Relaxed structures from a DFT study of the reaction Ga(CH3)3(g) → Ga(CH3)2* + CH3* (dissociative adsorption; Ga(CH3)2 goes to the P atom and CH3 to the Ga atom) at the two atoms of one dimer (bare Ga and bare P) on clean GaP(001)-2×4 with mixed dimers

They can include metastable forms and reference structures, such as a clean host or a free molecule. Learned potentials proposed many of the starting structures, and made any amorphous part.

A slab (Ga50H24P50), relaxed in r2SCAN+rVV10 with the first 56 atoms held:
124
Lattice="15.3776 0 0 0 15.3776 0 0 0 27.5" pbc="T T F"
H 0.835 0 6
H 3.01 0 6
H 6.854 0 6
H 8.524 0 6
H 10.698 0 6
H 14.543 0 6
H 3.01 3.844 6
H 4.679 3.844 6
H 6.854 3.844 6
H 10.698 3.844 6
H 12.368 3.844 6
H 14.543 3.844 6
H 0.835 7.689 6
H 3.01 7.689 6
H 6.854 7.689 6
H 8.524 7.689 6
H 10.698 7.689 6
H 14.543 7.689 6
H 3.01 11.533 6
H 4.679 11.533 6
H 6.854 11.533 6
H 10.698 11.533 6
H 12.368 11.533 6
H 14.543 11.533 6
P 1.922 0 6.929
P 5.767 0 6.929
P 9.611 0 6.929
P 13.455 0 6.929
P 1.922 3.844 6.929
P 5.767 3.844 6.929
P 9.611 3.844 6.929
P 13.455 3.844 6.929
P 1.922 7.689 6.929
P 5.767 7.689 6.929
P 9.611 7.689 6.929
P 13.455 7.689 6.929
P 1.922 11.533 6.929
P 5.767 11.533 6.929
P 9.611 11.533 6.929
P 13.455 11.533 6.929
Ga 1.922 1.922 8.288
Ga 5.767 1.922 8.288
Ga 9.611 1.922 8.288
Ga 13.455 1.922 8.288
Ga 1.922 5.767 8.288
Ga 5.767 5.767 8.288
Ga 9.611 5.767 8.288
Ga 13.455 5.767 8.288
Ga 1.922 9.611 8.288
Ga 5.767 9.611 8.288
Ga 9.611 9.611 8.288
Ga 13.455 9.611 8.288
Ga 1.922 13.455 8.288
Ga 5.767 13.455 8.288
Ga 9.611 13.455 8.288
Ga 13.455 13.455 8.288
P 3.85 1.91 9.617
P 11.561 1.908 9.617
P 7.705 1.979 9.625
P 7.705 5.724 9.6
P 3.85 5.771 9.627
P 11.561 5.774 9.627
P 3.849 9.599 9.617
P 11.561 9.597 9.617
P 7.705 9.667 9.625
P 7.705 13.413 9.6
P 3.85 13.459 9.627
P 11.561 13.463 9.627
P 0.021 1.956 9.73
P 0.021 5.736 9.74
P 0.021 9.645 9.73
P 0.021 13.425 9.74
Ga 3.904 0.003 10.949
Ga 3.903 7.692 10.949
Ga 7.735 7.683 10.883
Ga 7.734 15.372 10.884
Ga 11.657 0.005 10.955
Ga 3.912 3.831 10.992
Ga 11.529 3.831 10.985
Ga 7.765 3.871 11.026
Ga 11.657 7.693 10.954
Ga 3.912 11.519 10.992
Ga 11.528 11.52 10.985
Ga 7.765 11.56 11.026
Ga 0.042 0.008 11.121
Ga 0.042 7.697 11.121
Ga 0.081 3.84 11.195
Ga 0.082 11.529 11.195
P 5.835 7.645 12.223
P 9.678 7.648 12.183
P 5.835 15.333 12.224
P 9.677 15.336 12.183
P 5.856 3.875 12.369
P 9.631 3.877 12.403
P 5.856 11.564 12.369
P 9.63 11.566 12.403
P 2.058 0.037 12.507
P 13.397 3.814 12.524
P 2.058 7.727 12.507
P 13.397 11.503 12.524
P 13.456 0.036 12.554
P 2.087 3.816 12.576
P 13.456 7.725 12.554
P 2.086 11.504 12.576
Ga 3.114 5.799 13.399
Ga 12.386 5.787 13.398
Ga 3.113 13.487 13.4
Ga 12.385 13.475 13.398
Ga 3.254 1.895 13.54
Ga 12.243 1.906 13.541
Ga 3.256 9.584 13.542
Ga 12.243 9.594 13.539
Ga 9.558 1.836 13.606
Ga 5.936 1.852 13.612
Ga 5.941 9.541 13.611
Ga 9.561 9.524 13.607
Ga 5.622 5.816 13.799
Ga 9.876 5.838 13.79
Ga 5.621 13.505 13.799
Ga 9.876 13.527 13.791
Ga 7.747 6.786 14.718
Ga 7.746 14.476 14.718
P 7.749 1.439 15.109
P 7.752 9.127 15.11

A slab (C3Ga51H33P50), relaxed in r2SCAN+rVV10 with the first 56 atoms held:
137
Lattice="15.3776 0 0 0 15.3776 0 0 0 27.5" pbc="T T F"
H 0.835 0 6
H 3.01 0 6
H 6.854 0 6
H 8.524 0 6
H 10.698 0 6
H 14.543 0 6
H 3.01 3.844 6
H 4.679 3.844 6
H 6.854 3.844 6
H 10.698 3.844 6
H 12.368 3.844 6
H 14.543 3.844 6
H 0.835 7.689 6
H 3.01 7.689 6
H 6.854 7.689 6
H 8.524 7.689 6
H 10.698 7.689 6
H 14.543 7.689 6
H 3.01 11.533 6
H 4.679 11.533 6
H 6.854 11.533 6
H 10.698 11.533 6
H 12.368 11.533 6
H 14.543 11.533 6
P 1.922 0 6.929
P 5.767 0 6.929
P 9.611 0 6.929
P 13.455 0 6.929
P 1.922 3.844 6.929
P 5.767 3.844 6.929
P 9.611 3.844 6.929
P 13.455 3.844 6.929
P 1.922 7.689 6.929
P 5.767 7.689 6.929
P 9.611 7.689 6.929
P 13.455 7.689 6.929
P 1.922 11.533 6.929
P 5.767 11.533 6.929
P 9.611 11.533 6.929
P 13.455 11.533 6.929
Ga 1.922 1.922 8.288
Ga 5.767 1.922 8.288
Ga 9.611 1.922 8.288
Ga 13.455 1.922 8.288
Ga 1.922 5.767 8.288
Ga 5.767 5.767 8.288
Ga 9.611 5.767 8.288
Ga 13.455 5.767 8.288
Ga 1.922 9.611 8.288
Ga 5.767 9.611 8.288
Ga 9.611 9.611 8.288
Ga 13.455 9.611 8.288
Ga 1.922 13.455 8.288
Ga 5.767 13.455 8.288
Ga 9.611 13.455 8.288
Ga 13.455 13.455 8.288
P 3.849 1.912 9.616
P 11.562 1.91 9.615
P 7.705 1.979 9.625
P 7.705 5.722 9.603
P 3.851 5.767 9.63
P 11.56 5.771 9.629
P 3.849 9.597 9.619
P 11.561 9.596 9.618
P 7.705 9.665 9.623
P 7.704 13.413 9.599
P 3.849 13.464 9.624
P 11.562 13.468 9.624
P 0.021 1.956 9.731
P 0.021 5.735 9.742
P 0.021 9.645 9.73
P 0.021 13.426 9.74
Ga 3.9 0.008 10.949
Ga 3.91 7.688 10.95
Ga 7.735 7.682 10.882
Ga 7.734 15.372 10.883
Ga 11.661 0.01 10.954
Ga 3.914 3.826 10.998
Ga 11.527 3.827 10.992
Ga 7.765 3.868 11.031
Ga 11.652 7.69 10.955
Ga 3.909 11.525 10.984
Ga 11.531 11.526 10.978
Ga 7.764 11.558 11.02
Ga 0.043 0.008 11.126
Ga 0.042 7.697 11.119
Ga 0.081 3.839 11.199
Ga 0.081 11.529 11.194
P 5.841 7.644 12.228
P 9.672 7.648 12.187
P 5.832 15.337 12.216
P 9.681 15.343 12.173
P 5.859 3.862 12.379
P 9.628 3.865 12.413
P 5.852 11.573 12.354
P 9.633 11.575 12.389
P 2.059 0.035 12.508
P 13.396 3.809 12.529
P 2.059 7.72 12.507
P 13.397 11.511 12.522
P 13.456 0.035 12.555
P 2.087 3.809 12.58
P 13.455 7.719 12.554
P 2.086 11.513 12.573
Ga 3.108 5.791 13.406
Ga 12.39 5.779 13.406
Ga 3.126 13.492 13.409
Ga 12.374 13.481 13.406
Ga 3.23 9.59 13.518
Ga 12.268 9.6 13.517
Ga 5.952 1.834 13.629
Ga 9.543 1.819 13.623
Ga 3.261 1.887 13.552
Ga 12.236 1.898 13.552
Ga 9.628 9.541 13.592
Ga 5.869 9.557 13.596
Ga 5.613 5.81 13.796
Ga 9.883 5.833 13.788
Ga 5.639 13.514 13.782
Ga 9.861 13.539 13.77
Ga 7.745 6.731 14.735
Ga 7.75 14.414 14.778
P 7.748 9.11 15.012
P 7.75 1.407 15.141
H 8.712 12.287 16.416
H 6.926 12.342 16.474
C 7.829 12.035 17.009
H 10.308 9.524 17.357
H 5.211 9.717 17.407
Ga 7.775 10.063 17.366
H 6.019 8.273 18.033
C 9.473 9.271 18.015
C 6.041 9.366 18.025
H 7.878 12.586 17.952
H 9.412 8.182 18.082
H 5.858 9.707 19.047
H 9.714 9.651 19.012

A slab (C3Ga51H33P50), relaxed in r2SCAN+rVV10 with the first 56 atoms held:
137
Lattice="15.3776 0 0 0 15.3776 0 0 0 27.5" pbc="T T F"
H 0.835 0 6
H 3.01 0 6
H 6.854 0 6
H 8.524 0 6
H 10.698 0 6
H 14.543 0 6
H 3.01 3.844 6
H 4.679 3.844 6
H 6.854 3.844 6
H 10.698 3.844 6
H 12.368 3.844 6
H 14.543 3.844 6
H 0.835 7.689 6
H 3.01 7.689 6
H 6.854 7.689 6
H 8.524 7.689 6
H 10.698 7.689 6
H 14.543 7.689 6
H 3.01 11.533 6
H 4.679 11.533 6
H 6.854 11.533 6
H 10.698 11.533 6
H 12.368 11.533 6
H 14.543 11.533 6
P 1.922 0 6.929
P 5.767 0 6.929
P 9.611 0 6.929
P 13.455 0 6.929
P 1.922 3.844 6.929
P 5.767 3.844 6.929
P 9.611 3.844 6.929
P 13.455 3.844 6.929
P 1.922 7.689 6.929
P 5.767 7.689 6.929
P 9.611 7.689 6.929
P 13.455 7.689 6.929
P 1.922 11.533 6.929
P 5.767 11.533 6.929
P 9.611 11.533 6.929
P 13.455 11.533 6.929
Ga 1.922 1.922 8.288
Ga 5.767 1.922 8.288
Ga 9.611 1.922 8.288
Ga 13.455 1.922 8.288
Ga 1.922 5.767 8.288
Ga 5.767 5.767 8.288
Ga 9.611 5.767 8.288
Ga 13.455 5.767 8.288
Ga 1.922 9.611 8.288
Ga 5.767 9.611 8.288
Ga 9.611 9.611 8.288
Ga 13.455 9.611 8.288
Ga 1.922 13.455 8.288
Ga 5.767 13.455 8.288
Ga 9.611 13.455 8.288
Ga 13.455 13.455 8.288
P 3.85 1.91 9.618
P 11.561 1.908 9.617
P 7.705 1.978 9.626
P 7.705 5.725 9.601
P 3.85 5.769 9.626
P 11.562 5.773 9.626
P 3.849 9.598 9.619
P 11.562 9.596 9.619
P 7.705 9.665 9.626
P 7.705 13.413 9.601
P 3.849 13.463 9.624
P 11.562 13.467 9.625
P 0.021 1.956 9.731
P 0.021 5.736 9.74
P 0.021 9.645 9.73
P 0.021 13.426 9.74
Ga 3.906 7.688 10.949
Ga 7.735 7.682 10.889
Ga 7.734 15.371 10.886
Ga 3.904 0.004 10.951
Ga 11.657 0.006 10.956
Ga 3.911 3.831 10.992
Ga 11.531 3.831 10.986
Ga 7.765 3.871 11.026
Ga 11.652 7.689 10.955
Ga 3.91 11.525 10.986
Ga 11.529 11.526 10.979
Ga 7.765 11.558 11.025
Ga 0.042 0.008 11.124
Ga 0.043 7.697 11.121
Ga 0.081 3.84 11.197
Ga 0.082 11.529 11.192
P 5.834 7.639 12.225
P 9.677 7.642 12.188
P 5.835 15.333 12.225
P 9.678 15.337 12.185
P 5.855 3.874 12.367
P 9.632 3.876 12.402
P 5.852 11.573 12.36
P 9.634 11.574 12.396
P 2.059 0.038 12.508
P 13.397 3.813 12.525
P 2.058 7.718 12.507
P 13.399 11.51 12.522
P 13.456 0.037 12.555
P 2.086 3.815 12.576
P 13.457 7.715 12.553
P 2.085 11.511 12.574
Ga 3.117 5.792 13.412
Ga 12.382 5.779 13.411
Ga 3.115 13.492 13.408
Ga 12.383 13.48 13.407
Ga 3.254 1.896 13.544
Ga 12.243 1.906 13.544
Ga 3.229 9.584 13.521
Ga 12.275 9.595 13.516
Ga 9.557 1.836 13.608
Ga 5.936 1.852 13.613
Ga 9.639 9.534 13.591
Ga 5.866 9.55 13.592
Ga 5.627 5.814 13.798
Ga 9.871 5.834 13.792
Ga 5.622 13.505 13.803
Ga 9.874 13.529 13.795
Ga 7.745 14.477 14.725
Ga 7.747 6.71 14.793
P 7.751 9.095 14.985
P 7.749 1.441 15.111
H 6.953 6.455 17.134
H 8.739 6.632 17.202
H 5.034 9.113 17.19
Ga 7.596 8.984 17.519
H 5.687 10.728 17.499
C 7.787 6.987 17.617
H 10.093 9.598 17.763
C 5.76 9.676 17.784
H 9.105 11.065 17.76
C 9.158 10.035 18.12
H 7.775 6.631 18.653
H 5.463 9.593 18.833
H 9.203 10.068 19.212
